Relaxed structures from a DFT study of interstitial H in amorphous InGaZnO4 of low density (4.75 g/cm³)

They can include metastable forms and reference structures, such as a clean host or a free molecule. Learned potentials proposed many of the starting structures, and made any amorphous part.

A periodic cell (Ga24HIn24O96Zn24, charge +1), relaxed in HSE06:
169
Lattice="13.8357 0 0 0 13.8357 0 0 0 13.8357" pbc="T T T"
O 6.924 5.199 0.228
O 8.541 8.593 0.187
O 13.263 10.278 0.235
O 5.317 11.513 0.17
In 2.899 7.42 0.41
O 11.73 7.944 0.628
Zn 1.36 10.587 0.566
O 3.049 9.588 0.659
O 10.232 11.326 0.71
O 0.895 7.535 0.816
O 10.083 5.73 0.935
Ga 8.647 10.368 0.938
Zn 8.449 4.844 1.343
In 11.537 9.869 1.329
O 8.666 2.958 1.573
Zn 5.673 5.496 1.59
Zn 7.989 13.409 1.663
O 13.38 5.412 1.833
O 4.198 6.761 1.864
O 7.551 11.436 1.922
Ga 5.732 11.825 1.92
Zn 11.652 6.241 2.001
Zn 8.362 7.846 2.03
O 6.039 13.615 2.175
O 9.541 9.327 2.472
O 7.296 6.449 2.639
Zn 0.702 6.735 2.629
O 1.226 10.838 2.564
O 4.724 4.395 3.004
O 4.574 11.176 3.134
O 8.773 0.431 3.222
Ga 8.438 2.275 3.224
O 12.067 10.414 3.245
Ga 3.861 5.956 3.511
Ga 2.794 10.972 3.511
O 6.643 2.315 3.58
Ga 13.796 9.987 3.574
Ga 5.942 0.625 3.765
O 11.223 6.731 3.827
O 0.155 8.175 3.824
O 2.156 6.295 4.094
In 10.307 10.104 4.318
O 4.391 1.368 4.357
Ga 5.069 3.179 4.37
Ga 6.697 6.896 4.368
O 6.596 8.728 4.444
O 3.1 9.364 4.378
Zn 4.96 9.764 4.609
O 9.19 3.096 4.741
O 2.358 12.297 4.764
Ga 8.605 13.292 4.783
O 5.011 6.41 4.917
Zn 9.754 6.913 4.93
O 8.826 11.478 4.886
Zn 12.661 7.138 4.95
O 8.113 6.033 5.249
O 6.808 13.569 5.199
Zn 3.255 0.112 5.26
In 1.723 8.259 5.416
O 0.342 10.206 5.417
O 1.713 1.321 5.57
O 12.512 2.227 5.6
O 3.61 3.807 5.585
O 9.3 8.738 5.561
O 13.37 13.123 5.633
Ga 8.071 4.237 5.69
O 10.001 0.175 5.754
Zn 10.517 2.083 5.782
O 6.286 3.869 5.75
Zn 1.855 5.369 5.786
In 7.587 9.98 5.784
Ga 0.962 11.906 5.857
Ga 13.826 1.041 6.032
O 5.792 10.922 6.044
O 11.275 10.736 6.133
O 0.337 6.735 6.185
In 11.427 12.709 6.336
Ga 2.485 2.676 6.512
Zn 13.03 3.831 6.506
O 11.677 7.992 6.554
Ga 5.895 12.663 6.605
In 4.975 5.153 6.762
Zn 12.749 9.687 6.766
O 1.09 3.914 6.915
O 4.311 13.495 6.889
O 11.713 5.094 6.971
O 2.513 8.799 7.271
O 3.028 5.795 7.384
O 8.668 4.234 7.459
In 9.975 8.724 7.644
O 1.114 11.741 7.651
O 10.62 2.472 7.755
O 5.601 6.929 7.788
O 13.803 1.127 7.936
In 12.802 6.785 7.873
O 7.934 9.616 7.877
O 3.097 1.958 8.069
Ga 10.48 4.276 8.086
O 6.992 12.749 8.105
Zn 11.953 1.373 8.274
O 11.733 13.27 8.313
O 8.932 7.106 8.414
In 3.689 7.575 8.38
O 13.481 9.006 8.43
Zn 1.422 9.934 8.418
O 5.367 3.912 8.553
In 3.637 13.75 8.819
In 7.361 3.602 8.886
In 1.71 5.015 8.855
In 7.037 7.896 8.884
In 0.24 13.146 8.904
Zn 7.872 11.134 9.032
O 10.817 10.066 9.065
O 13.626 5.432 9.234
Ga 4.028 2.907 9.327
O 3.856 11.652 9.254
Ga 7.706 13.711 9.495
O 11.633 7.391 9.581
O 7.495 1.69 9.67
O 10.678 4.772 9.808
In 11.074 12.009 9.837
O 9.054 12.521 9.848
O 2.483 6.749 9.938
O 4.942 8.585 9.867
Ga 12.251 9.123 9.861
O 1.966 13.443 10.016
Ga 4.907 10.453 10.065
O 13.2 11.778 10.138
O 4.64 1.393 10.188
O 2.827 3.949 10.218
In 9.309 6.34 10.318
O 1.816 9.676 10.313
O 7.801 4.803 10.48
O 6.664 10.697 10.487
In 12.361 5.86 10.881
O 7.689 7.734 10.867
In 2.344 11.624 10.985
Ga 6.21 1.474 11.129
Ga 1.719 7.999 11.082
O 6.72 13.554 11.155
Zn 3.147 5.245 11.622
O 5.022 5.881 11.617
Ga 4.928 7.7 11.581
O 12.372 9.514 11.61
H 9.482 3.343 11.717
O 0.211 7.223 11.849
O 4.24 10.996 11.765
O 11.316 12.507 11.875
O 10.463 6.406 12.018
In 6.647 4.7 12.155
O 3.206 8.053 12.239
In 13.1 11.38 12.223
In 6.366 11.88 12.245
Zn 7.606 9.034 12.278
O 6.628 2.611 12.445
O 12.667 4.769 12.617
O 9.566 3.317 12.675
O 1.261 11.68 12.723
O 5.697 8.823 12.824
O 8.143 10.993 12.887
In 9.643 12.531 12.948
Zn 10.808 4.709 13.192
Zn 13.178 8.426 13.163
O 2.355 5.481 13.316
Ga 4.361 10.029 13.368
Zn 8.325 2.126 13.639
Zn 10.077 7.413 13.582
In 0.34 5.617 13.727
O 8.515 0.176 13.754

A periodic cell (Ga24HIn24O96Zn24, charge +1), relaxed in r2SCAN:
169
Lattice="13.8357 0 0 0 13.8357 0 0 0 13.8357" pbc="T T T"
O 8.58 8.583 0.167
O 13.282 10.226 0.238
O 5.363 11.585 0.21
O 6.984 5.245 0.276
In 2.977 7.597 0.561
O 11.801 7.866 0.575
O 3.048 9.701 0.64
Zn 1.337 10.684 0.574
O 10.257 11.261 0.699
O 0.987 7.362 0.817
Zn 8.708 4.597 0.915
Ga 8.675 10.285 1.015
O 9.781 6.122 1.291
In 11.541 9.779 1.353
O 8.774 2.796 1.543
Zn 5.824 5.523 1.694
Zn 8.055 13.424 1.661
O 13.274 5.392 1.819
O 4.189 6.689 1.867
Zn 11.569 6.246 2.018
Zn 8.541 7.548 1.961
O 7.62 11.435 1.963
Ga 5.807 11.83 1.976
O 6.104 13.627 2.185
O 9.605 9.252 2.475
Zn 0.678 6.643 2.647
O 1.246 10.865 2.552
O 7.057 6.691 2.712
O 4.759 4.376 3.014
O 8.816 0.419 3.242
Ga 8.484 2.277 3.227
O 12.097 10.427 3.244
O 4.61 11.209 3.173
Ga 3.862 5.908 3.523
Ga 2.823 10.992 3.494
O 6.684 2.328 3.59
Ga 13.821 9.988 3.563
Ga 5.983 0.637 3.772
O 0.189 8.169 3.776
O 11.228 6.79 3.852
O 2.128 6.235 4.052
O 3.106 9.368 4.35
In 10.32 10.081 4.316
O 4.422 1.369 4.366
Ga 5.112 3.179 4.386
Ga 6.617 7.003 4.441
O 9.218 3.122 4.744
O 6.501 8.801 4.669
Zn 4.908 9.847 4.77
O 2.394 12.3 4.769
Ga 8.627 13.303 4.804
Zn 9.698 6.938 4.867
Zn 12.678 7.182 4.938
O 8.862 11.495 4.918
O 4.93 6.432 4.965
O 8.072 6.081 5.25
O 6.832 13.599 5.225
Zn 3.284 0.114 5.255
In 1.748 8.263 5.42
O 0.384 10.2 5.409
O 1.719 1.318 5.505
O 12.495 2.21 5.636
O 3.612 3.805 5.574
O 9.29 8.749 5.58
O 13.392 13.111 5.641
Ga 8.084 4.281 5.662
O 9.992 0.205 5.812
Zn 10.489 2.108 5.828
O 6.305 3.868 5.773
Zn 1.856 5.362 5.764
In 7.601 10.05 5.864
Ga 0.995 11.904 5.863
Ga 0.009 1.036 6.02
O 11.299 10.737 6.136
O 5.779 10.986 6.144
O 0.358 6.749 6.157
In 11.429 12.717 6.337
Ga 2.487 2.66 6.476
Zn 13.016 3.833 6.505
O 11.72 8.039 6.537
Ga 5.92 12.732 6.643
In 4.964 5.162 6.76
Zn 12.791 9.72 6.759
O 1.081 3.905 6.879
O 4.316 13.534 6.904
O 11.716 5.103 6.977
O 2.559 8.831 7.279
O 8.696 4.261 7.432
O 3.005 5.818 7.368
In 10 8.742 7.639
O 1.175 11.749 7.66
O 10.612 2.476 7.805
In 12.824 6.808 7.835
O 5.606 6.935 7.804
O 0.023 1.143 7.927
O 7.962 9.649 7.94
O 3.037 1.937 8.05
Ga 10.48 4.293 8.105
O 7.051 12.783 8.114
Zn 12.018 1.431 8.223
O 11.782 13.307 8.32
O 8.941 7.122 8.398
In 3.699 7.573 8.406
O 13.55 9.045 8.412
O 5.326 3.898 8.516
Zn 1.491 9.954 8.452
In 7.34 3.631 8.832
In 1.709 4.958 8.813
In 3.593 13.719 8.821
In 7.038 7.906 8.907
In 0.223 13.135 8.896
O 10.846 10.115 9.046
Zn 7.875 11.164 9.082
O 13.643 5.457 9.198
Ga 4.01 2.874 9.289
O 3.791 11.586 9.258
O 11.652 7.459 9.534
Ga 7.731 13.76 9.507
O 7.467 1.733 9.662
O 10.706 4.8 9.835
Ga 12.301 9.197 9.814
In 11.078 12.05 9.836
O 4.918 8.556 9.95
O 9.054 12.546 9.931
O 2.494 6.688 9.963
O 1.933 13.443 10.048
Ga 4.892 10.435 10.102
O 13.217 11.708 10.123
O 4.598 1.36 10.16
O 2.822 3.915 10.199
O 7.713 4.948 10.336
In 9.296 6.375 10.305
O 1.836 9.611 10.379
O 6.645 10.715 10.503
In 12.395 5.941 10.82
O 7.683 7.776 10.901
In 2.322 11.614 11.004
Ga 6.164 1.493 11.105
Ga 1.747 7.934 11.125
O 6.694 13.576 11.118
Zn 3.284 5.322 11.458
O 12.401 9.49 11.59
O 5.136 5.826 11.676
Ga 5.011 7.639 11.664
O 4.23 11.026 11.795
O 0.224 7.139 11.9
O 11.345 12.534 11.88
O 10.491 6.409 11.996
In 6.911 4.636 12.201
In 13.084 11.377 12.236
O 3.199 7.751 12.318
Zn 7.631 9.052 12.322
In 6.408 11.936 12.26
O 6.544 2.561 12.474
O 12.594 4.665 12.48
Zn 10.713 4.428 12.556
O 1.239 11.736 12.748
O 9.044 3.759 12.85
O 5.68 8.839 12.887
O 8.13 10.968 12.901
In 9.644 12.46 12.94
O 2.155 5.024 13.109
Zn 13.157 8.438 13.105
Ga 4.429 10.123 13.412
H 2.417 4.18 13.495
Zn 8.295 2.073 13.569
Zn 10.091 7.367 13.563
O 8.493 0.134 13.706
In 0.159 5.623 13.695

A periodic cell (Ga24HIn24O96Zn24, charge +1), relaxed in HSE06:
169
Lattice="13.8357 0 0 0 13.8357 0 0 0 13.8357" pbc="T T T"
O 8.576 8.595 0.17
O 13.271 10.244 0.202
O 5.381 11.611 0.186
O 6.978 5.235 0.282
In 3.03 7.664 0.621
O 11.796 7.898 0.567
O 3.033 9.743 0.599
Zn 1.314 10.743 0.566
O 10.26 11.262 0.711
Zn 8.709 4.599 0.911
O 1.099 7.222 0.855
Ga 8.681 10.285 1.022
O 9.783 6.129 1.293
In 11.552 9.794 1.346
O 8.79 2.807 1.564
Zn 5.832 5.528 1.713
Zn 8.06 13.426 1.678
O 13.258 5.384 1.811
O 4.22 6.729 1.913
O 7.609 11.435 1.943
Zn 11.558 6.221 2.047
Zn 8.541 7.553 1.957
Ga 5.803 11.842 1.961
O 6.107 13.627 2.202
O 9.608 9.268 2.479
O 1.247 10.853 2.551
Zn 0.705 6.585 2.67
O 7.077 6.687 2.736
O 4.759 4.383 3.032
O 4.598 11.183 3.127
Ga 8.49 2.288 3.241
O 12.106 10.394 3.236
O 8.814 0.429 3.258
Ga 3.878 5.913 3.549
Ga 2.818 11 3.499
O 6.692 2.34 3.598
Ga 13.829 9.967 3.563
Ga 5.995 0.654 3.778
O 0.208 8.153 3.779
O 11.236 6.751 3.885
O 2.149 6.23 4.086
In 10.317 10.105 4.306
O 4.434 1.376 4.37
Ga 5.114 3.186 4.398
O 3.101 9.389 4.374
Ga 6.633 6.992 4.46
O 6.51 8.788 4.692
Zn 4.925 9.851 4.744
O 9.217 3.127 4.76
O 2.382 12.313 4.757
Ga 8.632 13.311 4.816
Zn 9.716 6.945 4.908
Zn 12.688 7.197 4.948
O 8.856 11.499 4.911
O 4.952 6.421 4.991
O 6.841 13.618 5.232
Zn 3.276 0.132 5.254
O 8.087 6.079 5.272
In 1.75 8.275 5.433
O 0.388 10.2 5.401
O 1.719 1.338 5.518
O 12.513 2.225 5.614
O 3.624 3.806 5.6
O 9.309 8.773 5.585
O 13.4 13.123 5.637
Ga 8.088 4.281 5.686
O 10.01 0.201 5.807
Zn 10.511 2.11 5.818
O 6.31 3.88 5.778
Zn 1.873 5.371 5.803
In 7.607 10.051 5.857
Ga 0.991 11.905 5.855
Ga 0.009 1.047 6.018
O 11.323 10.765 6.089
O 5.803 11.006 6.109
O 0.372 6.77 6.176
In 11.446 12.728 6.329
Ga 2.488 2.671 6.493
Zn 13.023 3.836 6.507
O 11.719 8.042 6.559
Ga 5.917 12.742 6.633
In 4.976 5.156 6.781
Zn 12.783 9.73 6.759
O 1.089 3.911 6.907
O 4.303 13.514 6.903
O 11.735 5.112 7.004
O 2.564 8.807 7.297
O 3.025 5.8 7.408
O 8.7 4.255 7.458
In 9.992 8.74 7.641
O 1.154 11.742 7.65
O 10.649 2.497 7.793
In 12.838 6.816 7.843
O 5.606 6.927 7.845
O 0.005 1.131 7.923
O 7.949 9.64 7.929
O 3.059 1.925 8.047
Ga 10.492 4.3 8.115
O 7.017 12.799 8.121
Zn 11.997 1.399 8.263
O 11.769 13.292 8.311
O 8.954 7.134 8.422
In 3.7 7.559 8.427
O 13.551 9.064 8.41
O 5.355 3.88 8.52
Zn 1.503 9.947 8.466
In 1.719 4.962 8.844
In 3.604 13.711 8.82
In 7.357 3.636 8.863
In 7.049 7.903 8.907
In 0.237 13.138 8.883
O 10.857 10.122 9.007
Zn 7.843 11.171 9.06
O 13.664 5.481 9.21
Ga 4.031 2.86 9.281
O 3.775 11.582 9.264
O 11.683 7.458 9.543
Ga 7.741 13.765 9.496
O 7.477 1.734 9.662
O 10.703 4.806 9.845
Ga 12.295 9.2 9.793
In 11.073 12.045 9.829
O 9.061 12.544 9.861
O 2.494 6.697 9.982
O 4.887 8.557 9.976
O 1.941 13.44 10.031
Ga 4.868 10.431 10.112
O 13.206 11.764 10.126
O 4.617 1.344 10.152
O 2.849 3.905 10.185
In 9.287 6.369 10.32
O 7.716 4.941 10.372
O 1.827 9.618 10.417
O 6.619 10.728 10.491
In 12.403 5.94 10.82
O 7.696 7.794 10.885
In 2.313 11.63 11.01
Ga 6.176 1.484 11.104
O 6.739 13.582 11.13
Ga 1.746 7.93 11.154
Zn 3.281 5.299 11.493
O 12.354 9.557 11.554
O 5.132 5.824 11.694
Ga 4.974 7.633 11.676
O 4.216 11.053 11.792
O 0.203 7.176 11.919
O 11.321 12.543 11.871
O 10.49 6.415 11.99
In 6.89 4.622 12.22
In 13.074 11.416 12.22
In 6.429 11.936 12.24
Zn 7.617 9.045 12.331
O 3.179 7.684 12.364
O 6.546 2.557 12.467
Zn 10.716 4.42 12.522
O 12.598 4.673 12.468
O 1.216 11.793 12.736
H 1.962 3.832 12.909
O 9.053 3.756 12.86
O 2.001 4.791 12.947
O 5.651 8.85 12.88
O 8.145 10.984 12.884
Zn 13.068 8.472 13.034
In 9.658 12.464 12.97
Ga 4.432 10.163 13.4
Zn 8.324 2.075 13.585
Zn 10.095 7.361 13.573
O 8.538 0.141 13.733
In 0.173 5.597 13.702

A periodic cell (Ga24HIn24O96Zn24, charge +1), relaxed in r2SCAN:
169
Lattice="13.8357 0 0 0 13.8357 0 0 0 13.8357" pbc="T T T"
O 8.587 8.575 0.179
O 13.283 10.224 0.238
O 5.352 11.563 0.21
O 6.994 5.229 0.293
In 3.012 7.528 0.472
O 11.812 7.859 0.564
O 3.026 9.642 0.584
Zn 1.345 10.653 0.567
O 10.256 11.244 0.703
O 1.015 7.367 0.803
Zn 8.716 4.585 0.926
Ga 8.679 10.272 1.036
O 9.792 6.112 1.297
In 11.548 9.768 1.354
O 8.791 2.785 1.554
Zn 5.828 5.515 1.703
Zn 8.058 13.41 1.669
O 13.287 5.404 1.82
O 4.19 6.674 1.852
Zn 11.58 6.239 2.026
Zn 8.552 7.533 1.976
O 7.615 11.423 1.967
Ga 5.801 11.821 1.97
O 6.107 13.617 2.181
O 9.608 9.239 2.488
O 1.252 10.864 2.546
Zn 0.703 6.664 2.63
O 7.065 6.682 2.723
O 4.757 4.368 3.02
O 8.816 0.411 3.248
Ga 8.484 2.269 3.236
O 12.096 10.422 3.245
O 4.608 11.208 3.174
Ga 3.861 5.907 3.513
Ga 2.822 10.995 3.498
O 6.684 2.32 3.591
Ga 13.825 9.994 3.56
Ga 5.981 0.627 3.767
O 0.188 8.173 3.772
O 11.224 6.804 3.852
O 2.13 6.239 4.05
O 3.106 9.37 4.35
In 10.325 10.07 4.329
O 4.42 1.36 4.359
Ga 5.108 3.169 4.388
Ga 6.615 7.003 4.449
O 6.501 8.801 4.673
O 9.214 3.121 4.754
Zn 4.906 9.847 4.773
O 2.392 12.303 4.773
Ga 8.623 13.297 4.81
Zn 9.698 6.942 4.875
Zn 12.678 7.189 4.934
O 8.863 11.488 4.915
O 4.927 6.429 4.958
O 6.827 13.592 5.223
Zn 3.283 0.116 5.26
O 8.073 6.087 5.267
In 1.746 8.264 5.413
O 0.382 10.206 5.406
O 1.718 1.316 5.522
O 12.486 2.208 5.649
O 3.611 3.791 5.576
O 9.288 8.746 5.606
O 13.39 13.114 5.647
Ga 8.082 4.285 5.668
O 9.985 0.201 5.82
Zn 10.483 2.103 5.835
O 6.306 3.862 5.777
Zn 1.847 5.358 5.754
In 7.599 10.055 5.863
Ga 0.994 11.907 5.867
Ga 0.005 1.039 6.032
O 11.301 10.739 6.138
O 0.351 6.751 6.152
O 5.774 10.987 6.151
In 11.428 12.719 6.341
Ga 2.483 2.662 6.492
Zn 13.007 3.838 6.511
O 11.708 8.037 6.546
Ga 5.912 12.733 6.647
In 4.952 5.156 6.752
Zn 12.79 9.719 6.756
O 1.07 3.907 6.873
O 4.318 13.553 6.914
O 11.697 5.102 6.975
O 2.556 8.847 7.263
O 8.685 4.279 7.445
O 2.992 5.811 7.351
In 9.998 8.737 7.669
O 1.183 11.761 7.663
O 10.594 2.471 7.815
In 12.827 6.806 7.832
O 5.596 6.928 7.787
O 0.014 1.147 7.938
O 7.955 9.659 7.941
O 3.017 1.953 8.079
Ga 10.474 4.286 8.112
O 7.06 12.784 8.107
Zn 12.009 1.433 8.229
O 11.775 13.309 8.324
In 3.684 7.571 8.38
O 13.559 9.063 8.405
O 5.305 3.89 8.506
O 8.892 7.186 8.521
Zn 1.5 9.963 8.454
In 7.312 3.597 8.806
In 1.693 4.965 8.814
In 3.586 13.739 8.83
In 6.976 7.962 8.904
In 0.222 13.137 8.902
O 10.843 10.121 9.055
Zn 7.874 11.174 9.082
O 13.611 5.427 9.191
Ga 3.987 2.897 9.32
O 3.796 11.609 9.263
O 11.667 7.479 9.518
Ga 7.723 13.753 9.514
O 7.451 1.721 9.674
O 10.683 4.81 9.838
Ga 12.317 9.214 9.81
In 11.075 12.056 9.843
O 2.451 6.711 9.903
O 4.913 8.564 9.903
O 9.049 12.547 9.948
Ga 4.883 10.433 10.09
O 13.212 11.706 10.122
O 1.927 13.452 10.058
O 4.582 1.379 10.181
O 2.816 3.961 10.22
In 9.196 6.291 10.342
O 7.685 4.853 10.361
O 1.849 9.628 10.385
O 6.646 10.689 10.493
In 12.369 5.967 10.809
O 7.352 7.683 10.995
In 2.331 11.627 11.013
Ga 6.151 1.472 11.122
Ga 1.788 7.944 11.123
O 6.666 13.552 11.108
Zn 3.278 5.406 11.467
Ga 5.26 7.584 11.602
O 12.397 9.496 11.589
O 5.159 5.76 11.684
O 4.242 11.019 11.79
O 0.242 7.154 11.89
O 11.347 12.535 11.887
O 10.424 6.425 11.981
In 6.88 4.569 12.235
O 3.281 7.649 12.241
In 13.09 11.38 12.239
In 6.396 11.913 12.257
Zn 7.611 9.048 12.368
O 6.547 2.501 12.517
O 12.566 4.715 12.481
Zn 10.7 4.435 12.563
O 1.242 11.735 12.754
O 9.044 3.742 12.86
O 5.678 8.82 12.919
O 8.127 10.953 12.897
In 9.644 12.44 12.941
O 2.155 5.045 13.129
Zn 13.174 8.445 13.095
Ga 4.424 10.095 13.4
H 2.414 4.189 13.489
Zn 8.311 2.049 13.588
Zn 10.099 7.363 13.577
O 8.501 0.113 13.713
In 0.156 5.645 13.691

A periodic cell (Ga24HIn24O96Zn24, charge +1), relaxed in HSE06:
169
Lattice="13.8357 0 0 0 13.8357 0 0 0 13.8357" pbc="T T T"
O 8.583 8.589 0.19
O 13.272 10.24 0.202
O 5.366 11.602 0.184
O 6.992 5.22 0.301
In 3.092 7.607 0.528
O 3.009 9.694 0.544
O 11.804 7.894 0.555
Zn 1.32 10.717 0.56
O 10.255 11.245 0.72
O 1.154 7.207 0.84
Zn 8.72 4.586 0.924
Ga 8.685 10.272 1.056
O 9.798 6.118 1.297
In 11.559 9.785 1.348
O 8.808 2.794 1.576
Zn 5.843 5.515 1.727
Zn 8.061 13.416 1.686
O 13.274 5.402 1.81
O 4.237 6.721 1.902
Zn 8.556 7.533 1.976
O 7.602 11.425 1.95
Ga 5.794 11.838 1.954
Zn 11.573 6.218 2.052
O 6.108 13.622 2.198
O 9.609 9.254 2.498
O 1.248 10.856 2.546
Zn 0.738 6.606 2.652
O 7.097 6.665 2.755
O 4.758 4.379 3.039
O 4.591 11.184 3.123
O 12.103 10.388 3.239
O 8.813 0.422 3.265
Ga 8.49 2.281 3.251
Ga 3.882 5.92 3.539
Ga 2.813 11.004 3.502
O 6.691 2.334 3.6
Ga 13.831 9.972 3.561
Ga 5.992 0.648 3.774
O 0.208 8.157 3.772
O 11.231 6.77 3.883
O 2.156 6.24 4.088
In 10.32 10.093 4.322
O 4.431 1.369 4.364
Ga 5.111 3.18 4.402
O 3.098 9.393 4.372
Ga 6.636 6.993 4.471
O 6.51 8.792 4.687
Zn 4.922 9.851 4.739
O 9.213 3.128 4.771
O 2.378 12.314 4.762
Ga 8.627 13.304 4.821
Zn 9.72 6.95 4.921
Zn 12.688 7.199 4.943
O 8.854 11.492 4.911
O 4.953 6.421 4.987
O 6.835 13.612 5.23
Zn 3.272 0.134 5.255
O 8.091 6.089 5.301
In 1.749 8.274 5.423
O 0.382 10.202 5.4
O 1.718 1.336 5.534
O 12.505 2.221 5.624
O 3.626 3.792 5.603
O 9.301 8.771 5.614
O 13.397 13.124 5.641
Ga 8.089 4.287 5.693
O 10.004 0.194 5.813
Zn 10.506 2.101 5.821
O 6.313 3.877 5.784
Zn 1.866 5.368 5.793
In 7.599 10.056 5.857
Ga 0.989 11.904 5.86
Ga 0.006 1.047 6.026
O 11.321 10.762 6.095
O 5.793 11.008 6.111
O 0.36 6.771 6.17
In 11.446 12.726 6.332
Ga 2.485 2.672 6.508
Zn 13.02 3.836 6.508
O 11.696 8.032 6.573
Ga 5.906 12.745 6.635
In 4.965 5.153 6.776
Zn 12.778 9.721 6.757
O 1.081 3.913 6.9
O 4.302 13.535 6.91
O 11.718 5.102 6.999
O 2.555 8.823 7.279
O 3.013 5.795 7.39
O 8.693 4.277 7.473
In 9.98 8.74 7.671
O 1.155 11.747 7.655
O 10.624 2.479 7.801
In 12.835 6.806 7.839
O 5.594 6.922 7.831
O 13.831 1.134 7.931
O 7.93 9.65 7.932
O 3.041 1.943 8.077
Ga 10.491 4.281 8.118
O 7.021 12.805 8.113
Zn 11.988 1.395 8.265
O 11.764 13.288 8.314
In 3.683 7.562 8.4
O 13.553 9.075 8.407
O 5.336 3.874 8.511
Zn 1.504 9.95 8.47
O 8.894 7.218 8.575
In 7.331 3.607 8.838
In 1.708 4.972 8.846
In 3.598 13.735 8.828
In 6.97 7.966 8.925
In 0.235 13.14 8.888
O 10.848 10.121 9.021
Zn 7.837 11.186 9.056
O 13.633 5.444 9.199
Ga 4.01 2.885 9.312
O 3.779 11.61 9.265
O 11.697 7.463 9.534
Ga 7.735 13.763 9.498
O 7.465 1.725 9.671
O 10.692 4.802 9.844
Ga 12.303 9.206 9.792
In 11.071 12.047 9.836
O 2.449 6.725 9.919
O 4.886 8.572 9.921
O 9.058 12.546 9.866
O 1.934 13.452 10.039
Ga 4.858 10.435 10.096
O 13.202 11.765 10.128
O 4.605 1.364 10.173
O 2.847 3.953 10.207
O 7.695 4.853 10.395
In 9.208 6.268 10.351
O 1.844 9.634 10.424
O 6.619 10.708 10.48
In 12.391 5.955 10.811
O 7.303 7.699 11.009
In 2.32 11.644 11.015
Ga 6.167 1.468 11.12
O 6.721 13.564 11.121
Ga 1.795 7.939 11.157
Zn 3.28 5.39 11.513
Ga 5.265 7.58 11.606
O 12.347 9.561 11.554
O 5.163 5.757 11.701
O 4.229 11.057 11.783
O 0.226 7.192 11.912
O 11.318 12.536 11.879
O 10.421 6.427 11.978
In 13.079 11.417 12.222
In 6.414 11.92 12.235
In 6.863 4.56 12.255
O 3.268 7.578 12.285
Zn 7.587 9.053 12.395
O 6.555 2.501 12.508
Zn 10.712 4.423 12.543
O 12.575 4.719 12.474
O 1.218 11.794 12.74
H 1.921 3.832 12.806
O 9.058 3.738 12.871
O 1.985 4.782 12.929
O 5.638 8.837 12.926
O 8.135 10.971 12.882
Zn 13.083 8.475 13.022
In 9.654 12.442 12.975
Ga 4.422 10.15 13.387
Zn 8.34 2.053 13.602
Zn 10.1 7.357 13.585
O 8.546 0.121 13.742
In 0.186 5.611 13.698
